Relaxed structures from a DFT study of In on Al's site at the threading edge (a-type) dislocation in AlN (P63mc)

They can include metastable forms and reference structures, such as a clean host or a free molecule. Learned potentials proposed many of the starting structures, and made any amorphous part.

The defect in the dipole's cell (Al339InN340), relaxed in r2SCAN:
680
Lattice="26.4386 0 -0.0002 1.6211 26.9622 -0.0001 0 0 9.9566" pbc="T T T"
Al 20.94 19.045 0
Al 23.447 19.023 0.003
Al 20.382 21.892 0.013
Al 23.941 21.865 0.007
N 8.98 9.056 1.821
N 22.189 16.232 1.841
N 18.921 0.21 1.898
N 22.187 0.183 1.898
N 15.627 0.345 1.899
N 25.477 0.266 1.898
N 2.362 0.426 1.897
N 12.305 0.542 1.9
N 5.694 0.589 1.899
N 8.999 0.65 1.9
N 20.569 2.835 1.894
N 23.807 2.848 1.894
N 0.637 2.943 1.896
N 17.326 2.906 1.896
N 3.956 3.103 1.898
N 14.038 3.062 1.899
N 7.323 3.301 1.901
N 10.682 3.278 1.901
N 19.007 5.524 1.892
N 22.189 5.49 1.891
N 25.379 5.534 1.892
N 15.805 5.636 1.897
N 2.166 5.655 1.897
N 12.53 5.84 1.905
N 5.463 5.869 1.905
N 8.983 6.242 1.931
N 20.658 8.192 1.882
N 23.724 8.193 1.882
N 17.614 8.285 1.883
N 26.777 8.29 1.883
N 3.334 8.476 1.88
N 14.625 8.462 1.881
N 11.751 8.733 1.858
N 6.204 8.76 1.856
N 22.191 10.886 1.874
N 19.209 10.955 1.875
N 25.175 10.953 1.875
N 1.679 11.142 1.877
N 16.27 11.141 1.878
N 4.583 11.383 1.872
N 13.368 11.371 1.873
N 7.483 11.622 1.858
N 10.477 11.615 1.858
N 20.716 13.609 1.864
N 23.664 13.603 1.864
N 17.808 13.817 1.875
N 26.576 13.807 1.874
N 3.048 14.041 1.876
N 14.899 14.042 1.877
N 5.979 14.239 1.873
N 11.973 14.236 1.873
N 8.978 14.311 1.869
N 19.333 16.474 1.867
N 25.048 16.454 1.865
N 1.505 16.706 1.877
N 16.436 16.718 1.878
N 4.454 16.889 1.876
N 13.492 16.895 1.876
N 7.459 16.988 1.882
N 10.492 16.99 1.882
N 20.906 19.133 1.855
N 23.478 19.117 1.855
N 18.079 19.376 1.876
N 26.293 19.353 1.874
N 2.826 19.524 1.882
N 15.11 19.543 1.883
N 5.887 19.63 1.886
N 12.059 19.641 1.886
N 23.93 21.836 1.905
N 20.402 21.857 1.905
N 27.313 22.049 1.897
N 17.038 22.09 1.898
N 4.148 22.211 1.891
N 13.786 22.247 1.892
N 7.376 22.31 1.894
N 10.574 22.324 1.895
N 22.169 24.475 1.902
N 25.492 24.543 1.901
N 18.848 24.59 1.902
N 2.393 24.719 1.897
N 15.521 24.791 1.898
N 5.697 24.88 1.897
N 12.241 24.934 1.898
N 8.977 24.96 1.894
N 8.975 19.68 2.098
Al 22.188 20.662 2.373
Al 18.935 2.017 2.474
Al 22.188 1.988 2.474
Al 25.457 2.066 2.475
Al 2.325 2.22 2.476
Al 15.656 2.151 2.475
Al 5.667 2.394 2.475
Al 12.331 2.351 2.476
Al 8.999 2.467 2.475
Al 20.59 4.633 2.476
Al 23.792 4.645 2.477
Al 0.577 4.737 2.478
Al 17.383 4.705 2.477
Al 3.852 4.893 2.48
Al 14.133 4.857 2.48
Al 7.222 5.097 2.497
Al 10.79 5.071 2.502
Al 19.105 7.32 2.48
Al 22.191 7.285 2.479
Al 25.282 7.329 2.48
Al 1.908 7.447 2.482
Al 16.051 7.431 2.482
Al 4.901 7.634 2.484
Al 13.062 7.612 2.484
Al 7.717 7.938 2.493
Al 10.228 7.915 2.49
Al 20.681 9.981 2.478
Al 23.701 9.982 2.478
Al 17.685 10.08 2.479
Al 26.703 10.084 2.479
Al 3.213 10.274 2.478
Al 14.74 10.263 2.478
Al 6.113 10.534 2.474
Al 11.84 10.514 2.474
Al 8.978 10.756 2.473
Al 19.209 12.738 2.476
Al 22.189 12.662 2.475
Al 25.172 12.734 2.476
Al 1.662 12.938 2.476
Al 16.286 12.939 2.476
Al 4.572 13.17 2.477
Al 13.377 13.162 2.476
Al 7.495 13.373 2.478
Al 10.459 13.368 2.478
Al 20.703 15.371 2.472
Al 23.672 15.364 2.472
Al 17.814 15.61 2.474
Al 26.568 15.597 2.474
Al 3.034 15.835 2.476
Al 14.911 15.838 2.476
Al 5.978 16.015 2.477
Al 11.971 16.013 2.477
Al 8.976 16.083 2.476
Al 22.187 17.962 2.453
Al 24.956 18.235 2.467
Al 19.422 18.26 2.467
Al 1.395 18.499 2.477
Al 16.541 18.514 2.477
Al 4.382 18.675 2.474
Al 13.56 18.681 2.475
Al 7.42 18.757 2.531
Al 10.531 18.759 2.531
Al 18.631 21.114 2.451
Al 25.715 21.084 2.45
Al 2.567 21.296 2.467
Al 15.358 21.32 2.468
Al 5.788 21.418 2.469
Al 12.158 21.431 2.469
Al 8.977 21.491 2.53
Al 23.842 23.637 2.464
Al 20.49 23.658 2.463
Al 27.206 23.834 2.47
Al 17.137 23.88 2.47
Al 4.082 23.998 2.472
Al 13.848 24.039 2.473
Al 7.353 24.105 2.472
Al 10.601 24.121 2.473
Al 22.17 26.295 2.471
Al 18.873 26.401 2.472
Al 25.467 26.351 2.472
Al 2.354 26.512 2.474
Al 15.551 26.594 2.473
Al 5.678 26.675 2.474
Al 12.254 26.737 2.474
Al 8.977 26.761 2.473
N 7.687 7.843 4.344
N 10.261 7.827 4.344
N 8.977 10.726 4.33
N 20.691 15.341 4.347
N 23.683 15.334 4.347
N 22.186 17.902 4.31
N 19.418 18.225 4.347
N 24.96 18.198 4.345
N 18.934 2.036 4.385
N 22.189 2.008 4.385
N 25.459 2.09 4.384
N 2.327 2.249 4.386
N 15.652 2.174 4.387
N 5.671 2.423 4.391
N 12.325 2.377 4.391
N 8.998 2.491 4.391
N 20.591 4.645 4.38
N 17.386 4.717 4.382
N 23.791 4.659 4.38
N 0.574 4.754 4.381
N 3.847 4.914 4.386
N 14.136 4.875 4.387
N 7.234 5.127 4.394
N 10.769 5.106 4.394
N 19.11 7.317 4.372
N 22.191 7.285 4.372
N 25.277 7.328 4.371
N 1.893 7.439 4.37
N 16.065 7.42 4.37
N 4.869 7.608 4.363
N 13.093 7.586 4.365
N 20.679 9.971 4.366
N 23.703 9.973 4.366
N 17.679 10.064 4.367
N 26.708 10.069 4.366
N 14.735 10.241 4.367
N 3.218 10.253 4.366
N 6.116 10.505 4.355
N 11.836 10.485 4.356
N 22.189 12.646 4.358
N 19.196 12.717 4.361
N 25.185 12.714 4.36
N 1.676 12.916 4.365
N 16.272 12.916 4.366
N 4.585 13.149 4.363
N 13.364 13.139 4.364
N 10.451 13.348 4.354
N 7.501 13.353 4.354
N 17.802 15.586 4.361
N 26.58 15.573 4.36
N 3.044 15.816 4.367
N 14.901 15.818 4.367
N 5.984 16.001 4.362
N 11.964 15.998 4.362
N 8.976 16.069 4.359
N 1.388 18.483 4.369
N 16.548 18.497 4.37
N 4.379 18.669 4.369
N 13.563 18.674 4.369
N 7.425 18.759 4.418
N 10.525 18.76 4.418
N 22.183 20.718 4.42
N 18.642 21.121 4.394
N 25.699 21.092 4.394
N 2.556 21.308 4.386
N 15.369 21.328 4.386
N 5.78 21.431 4.377
N 12.166 21.441 4.377
N 8.977 21.495 4.427
N 20.488 23.685 4.39
N 23.842 23.662 4.39
N 17.136 23.903 4.388
N 27.205 23.86 4.387
N 4.082 24.024 4.385
N 7.353 24.127 4.381
N 10.602 24.139 4.381
N 13.847 24.06 4.385
N 22.169 26.315 4.389
N 18.869 26.425 4.389
N 25.468 26.376 4.388
N 2.357 26.543 4.386
N 15.546 26.621 4.388
N 5.682 26.705 4.387
N 8.978 26.785 4.387
N 12.251 26.761 4.387
Al 12.541 5.847 4.94
Al 5.447 5.877 4.939
Al 8.978 6.3 4.862
Al 8.979 8.997 4.942
Al 18.918 0.233 4.962
Al 22.189 0.207 4.962
Al 25.481 0.295 4.962
Al 15.622 0.372 4.962
Al 2.365 0.457 4.963
Al 5.696 0.615 4.961
Al 12.3 0.567 4.961
Al 8.998 0.672 4.96
Al 17.325 2.926 4.962
Al 20.57 2.854 4.962
Al 23.808 2.869 4.962
Al 0.638 2.968 4.961
Al 3.955 3.13 4.959
Al 14.036 3.085 4.959
Al 7.323 3.327 4.953
Al 10.68 3.306 4.953
Al 19.012 5.533 4.961
Al 22.189 5.501 4.962
Al 25.375 5.546 4.961
Al 15.814 5.644 4.957
Al 2.155 5.667 4.956
Al 20.659 8.189 4.965
Al 23.724 8.191 4.965
Al 17.617 8.278 4.965
Al 26.774 8.284 4.965
Al 14.632 8.446 4.965
Al 3.327 8.46 4.965
Al 6.208 8.723 4.956
Al 11.747 8.698 4.956
Al 19.202 10.941 4.967
Al 22.191 10.875 4.966
Al 25.182 10.939 4.966
Al 1.689 11.123 4.965
Al 16.261 11.121 4.965
Al 13.356 11.347 4.963
Al 4.595 11.36 4.963
Al 7.493 11.593 4.962
Al 10.465 11.586 4.962
Al 20.708 13.588 4.966
Al 23.671 13.583 4.966
Al 17.794 13.794 4.964
Al 26.59 13.785 4.964
Al 3.062 14.02 4.965
Al 14.884 14.019 4.965
Al 5.99 14.22 4.965
Al 11.961 14.216 4.964
Al 8.977 14.293 4.965
Al 22.189 16.202 4.961
Al 19.329 16.444 4.962
Al 25.052 16.424 4.963
Al 1.51 16.684 4.967
Al 16.431 16.695 4.967
Al 4.46 16.875 4.969
Al 13.486 16.879 4.969
Al 7.461 16.96 4.972
Al 10.49 16.961 4.972
Al 20.939 19.045 4.978
Al 23.449 19.022 4.981
Al 18.11 19.349 4.973
Al 26.261 19.326 4.973
Al 2.811 19.514 4.97
Al 15.124 19.531 4.97
Al 5.865 19.638 4.974
Al 12.081 19.647 4.974
Al 8.975 19.679 4.976
Al 20.381 21.891 4.99
Al 23.941 21.865 4.985
Al 17.041 22.107 4.969
Al 27.308 22.07 4.969
Al 4.143 22.23 4.967
Al 7.358 22.333 4.971
Al 10.593 22.345 4.971
Al 13.791 22.261 4.966
Al 22.168 24.498 4.964
Al 18.842 24.616 4.965
Al 25.496 24.571 4.964
Al 2.395 24.748 4.965
Al 15.518 24.815 4.964
Al 5.7 24.906 4.963
Al 8.978 24.979 4.964
Al 12.239 24.954 4.962
N 11.751 8.733 6.836
N 6.204 8.76 6.834
N 8.98 9.056 6.799
N 4.583 11.382 6.849
N 7.482 11.621 6.836
N 10.477 11.614 6.837
N 20.717 13.609 6.843
N 23.664 13.603 6.842
N 5.978 14.237 6.848
N 11.975 14.234 6.848
N 8.978 14.306 6.85
N 22.189 16.233 6.819
N 19.333 16.474 6.845
N 25.048 16.454 6.844
N 7.46 16.964 6.848
N 10.491 16.966 6.848
N 20.907 19.133 6.832
N 23.478 19.117 6.832
N 18.921 0.21 6.876
N 22.187 0.183 6.876
N 15.628 0.346 6.877
N 25.477 0.267 6.876
N 2.361 0.427 6.874
N 12.306 0.543 6.877
N 5.694 0.589 6.877
N 8.999 0.65 6.878
N 20.569 2.835 6.872
N 23.807 2.848 6.873
N 0.637 2.944 6.874
N 17.326 2.906 6.874
N 3.956 3.103 6.876
N 14.038 3.062 6.877
N 7.323 3.301 6.879
N 10.682 3.279 6.879
N 19.007 5.524 6.87
N 22.189 5.49 6.869
N 25.379 5.535 6.87
N 15.805 5.636 6.875
N 2.166 5.655 6.876
N 12.53 5.84 6.883
N 5.463 5.868 6.884
N 8.984 6.242 6.91
N 20.658 8.192 6.861
N 23.724 8.193 6.861
N 17.614 8.286 6.861
N 26.777 8.29 6.861
N 3.334 8.475 6.858
N 14.625 8.462 6.859
N 22.191 10.886 6.852
N 19.21 10.955 6.853
N 25.175 10.953 6.853
N 1.679 11.142 6.856
N 16.27 11.141 6.856
N 13.368 11.37 6.85
N 17.808 13.817 6.853
N 26.576 13.807 6.852
N 3.047 14.041 6.854
N 14.899 14.041 6.855
N 1.505 16.705 6.855
N 16.436 16.718 6.856
N 4.455 16.89 6.857
N 13.491 16.896 6.858
N 18.08 19.376 6.853
N 26.292 19.353 6.852
N 2.823 19.524 6.857
N 15.113 19.543 6.857
N 5.865 19.642 6.854
N 8.975 19.68 6.891
N 12.08 19.653 6.854
N 23.929 21.836 6.883
N 20.402 21.857 6.882
N 27.312 22.05 6.875
N 17.039 22.09 6.876
N 4.144 22.214 6.872
N 13.79 22.249 6.873
N 7.353 22.32 6.862
N 10.597 22.334 6.862
N 22.169 24.475 6.88
N 25.491 24.544 6.88
N 18.848 24.59 6.88
N 2.392 24.72 6.875
N 15.522 24.793 6.876
N 5.696 24.883 6.871
N 12.243 24.937 6.872
N 8.976 24.958 6.876
Al 22.188 20.661 7.35
Al 22.187 17.962 7.431
Al 24.955 18.235 7.445
Al 19.422 18.261 7.445
Al 7.411 18.751 7.418
Al 10.538 18.753 7.418
Al 18.632 21.114 7.429
Al 25.714 21.084 7.427
Al 2.565 21.296 7.445
Al 15.361 21.319 7.445
Al 8.977 21.504 7.413
Al 23.842 23.637 7.442
Al 20.49 23.658 7.442
Al 27.205 23.834 7.448
Al 17.138 23.88 7.448
Al 4.081 24.001 7.45
Al 13.849 24.041 7.45
Al 22.17 26.295 7.449
Al 18.873 26.401 7.45
Al 25.466 26.351 7.45
Al 18.935 2.017 7.452
Al 22.188 1.988 7.452
Al 25.457 2.066 7.453
Al 2.324 2.22 7.454
Al 15.656 2.151 7.453
Al 5.667 2.395 7.454
Al 12.332 2.351 7.454
Al 8.999 2.468 7.454
Al 20.59 4.633 7.455
Al 23.792 4.645 7.455
Al 0.577 4.737 7.456
Al 17.383 4.705 7.455
Al 3.852 4.893 7.458
Al 14.133 4.857 7.458
Al 7.222 5.097 7.475
Al 10.79 5.071 7.48
Al 19.105 7.32 7.458
Al 22.191 7.285 7.457
Al 25.282 7.329 7.458
Al 1.908 7.447 7.461
Al 16.051 7.431 7.46
Al 4.901 7.634 7.462
Al 13.062 7.612 7.462
Al 7.717 7.938 7.471
Al 10.228 7.915 7.468
Al 20.681 9.981 7.456
Al 23.701 9.982 7.456
Al 17.685 10.08 7.457
Al 26.702 10.084 7.457
Al 3.213 10.273 7.456
Al 14.74 10.263 7.456
Al 6.112 10.533 7.452
Al 11.84 10.513 7.452
Al 8.978 10.755 7.45
Al 19.21 12.738 7.454
Al 22.189 12.662 7.453
Al 25.172 12.734 7.454
Al 1.661 12.938 7.454
Al 16.287 12.939 7.454
Al 4.572 13.169 7.453
Al 13.378 13.16 7.453
Al 7.493 13.371 7.455
Al 10.461 13.366 7.455
Al 20.703 15.371 7.45
Al 23.672 15.364 7.45
Al 17.814 15.61 7.453
Al 26.568 15.597 7.453
Al 3.033 15.835 7.454
Al 14.911 15.838 7.454
Al 5.978 16.009 7.458
Al 11.971 16.008 7.457
Al 8.976 16.078 7.459
Al 1.393 18.499 7.454
Al 16.543 18.514 7.454
Al 4.377 18.677 7.456
Al 13.565 18.684 7.457
Al 5.782 21.42 7.452
Al 12.163 21.433 7.452
Al 7.347 24.109 7.453
Al 10.607 24.124 7.453
Al 2.353 26.513 7.451
Al 15.552 26.595 7.451
Al 5.676 26.677 7.451
Al 12.255 26.738 7.451
Al 8.977 26.762 7.451
N 19.11 7.317 9.35
N 22.191 7.285 9.35
N 25.277 7.329 9.349
N 1.892 7.438 9.348
N 16.066 7.42 9.349
N 4.868 7.608 9.342
N 13.093 7.585 9.343
N 7.687 7.842 9.322
N 10.261 7.827 9.322
N 20.679 9.971 9.344
N 23.703 9.973 9.344
N 17.68 10.063 9.345
N 26.707 10.068 9.344
N 14.736 10.239 9.345
N 3.217 10.251 9.344
N 6.116 10.503 9.333
N 11.836 10.483 9.335
N 8.977 10.724 9.308
N 22.189 12.646 9.336
N 19.197 12.716 9.339
N 25.184 12.713 9.338
N 1.674 12.915 9.343
N 16.274 12.915 9.344
N 4.581 13.141 9.341
N 13.368 13.132 9.342
N 7.5 13.35 9.332
N 10.452 13.344 9.332
N 20.692 15.341 9.325
N 23.682 15.334 9.325
N 17.805 15.585 9.34
N 26.577 15.572 9.339
N 3.036 15.813 9.344
N 14.908 15.814 9.345
N 5.968 15.975 9.343
N 11.981 15.973 9.344
N 8.976 16.07 9.348
N 22.186 17.902 9.288
N 19.422 18.225 9.325
N 24.956 18.197 9.323
N 1.377 18.482 9.346
N 16.56 18.496 9.347
N 7.278 18.669 9.286
N 10.671 18.671 9.286
N 8.977 21.682 9.292
N 18.934 2.036 9.364
N 22.189 2.008 9.363
N 25.459 2.091 9.362
N 15.653 2.175 9.365
N 2.325 2.252 9.364
N 5.67 2.425 9.369
N 12.327 2.38 9.369
N 8.999 2.494 9.37
N 20.591 4.645 9.358
N 17.386 4.717 9.36
N 23.791 4.659 9.358
N 0.573 4.755 9.36
N 3.847 4.915 9.365
N 14.137 4.876 9.365
N 7.234 5.127 9.372
N 10.77 5.106 9.372
N 4.346 18.666 9.351
N 13.597 18.671 9.352
N 22.183 20.718 9.399
N 18.645 21.121 9.372
N 25.697 21.093 9.373
N 2.552 21.309 9.365
N 15.373 21.329 9.365
N 5.784 21.431 9.365
N 12.163 21.441 9.365
N 20.488 23.685 9.368
N 23.841 23.662 9.368
N 17.137 23.904 9.366
N 27.204 23.861 9.365
N 4.08 24.026 9.363
N 13.85 24.062 9.364
N 7.336 24.159 9.363
N 10.619 24.171 9.363
N 22.169 26.315 9.368
N 18.869 26.425 9.367
N 25.468 26.377 9.366
N 2.355 26.544 9.364
N 15.547 26.622 9.367
N 5.675 26.715 9.365
N 8.978 26.794 9.365
N 12.257 26.77 9.365
Al 8.978 6.299 9.84
Al 18.919 0.233 9.941
Al 22.188 0.207 9.941
Al 25.48 0.296 9.941
Al 15.623 0.373 9.94
Al 2.362 0.462 9.941
Al 5.695 0.618 9.939
Al 12.304 0.571 9.939
Al 8.999 0.675 9.938
Al 17.326 2.927 9.94
Al 20.57 2.854 9.941
Al 23.808 2.87 9.94
Al 0.636 2.97 9.94
Al 3.954 3.131 9.937
Al 14.037 3.087 9.937
Al 7.323 3.327 9.931
Al 10.681 3.307 9.931
Al 19.012 5.533 9.939
Al 22.189 5.501 9.94
Al 25.375 5.547 9.939
Al 15.815 5.645 9.935
Al 2.155 5.667 9.934
Al 12.541 5.847 9.918
Al 5.447 5.877 9.917
Al 20.659 8.189 9.943
Al 23.724 8.191 9.943
Al 17.617 8.277 9.943
Al 26.774 8.284 9.943
Al 14.632 8.445 9.943
Al 3.326 8.46 9.943
Al 6.209 8.723 9.935
Al 11.747 8.697 9.934
Al 8.979 8.996 9.921
Al 19.202 10.941 9.945
Al 22.191 10.875 9.945
Al 25.181 10.939 9.945
Al 1.688 11.122 9.943
Al 16.261 11.12 9.943
Al 13.358 11.343 9.942
Al 4.593 11.356 9.942
Al 7.493 11.59 9.94
Al 10.465 11.583 9.94
Al 20.709 13.588 9.944
Al 23.671 13.583 9.945
Al 17.795 13.794 9.942
Al 26.588 13.785 9.943
Al 3.06 14.018 9.943
Al 14.887 14.017 9.943
Al 5.985 14.206 9.946
Al 11.967 14.202 9.946
Al 8.977 14.289 9.942
Al 22.189 16.202 9.939
Al 19.331 16.444 9.941
Al 25.05 16.424 9.941
Al 1.506 16.684 9.945
Al 16.435 16.695 9.944
Al 4.451 16.87 9.944
Al 7.436 16.94 9.947
Al 10.515 16.94 9.947
Al 13.494 16.874 9.944
Al 5.833 19.624 9.947
Al 12.112 19.633 9.947
In 8.974 19.69 9.947
Al 17.043 22.108 9.947
Al 27.306 22.071 9.947
Al 4.141 22.231 9.945
Al 13.794 22.263 9.944
Al 7.354 22.371 9.943
Al 10.597 22.382 9.943
Al 22.169 24.499 9.943
Al 18.842 24.616 9.943
Al 25.495 24.571 9.943
Al 2.393 24.749 9.943
Al 15.52 24.816 9.942
Al 5.691 24.92 9.944
Al 8.978 24.989 9.938
Al 12.248 24.968 9.943
Al 18.116 19.349 9.952
Al 26.255 19.327 9.952
Al 2.794 19.515 9.952
Al 15.142 19.532 9.951
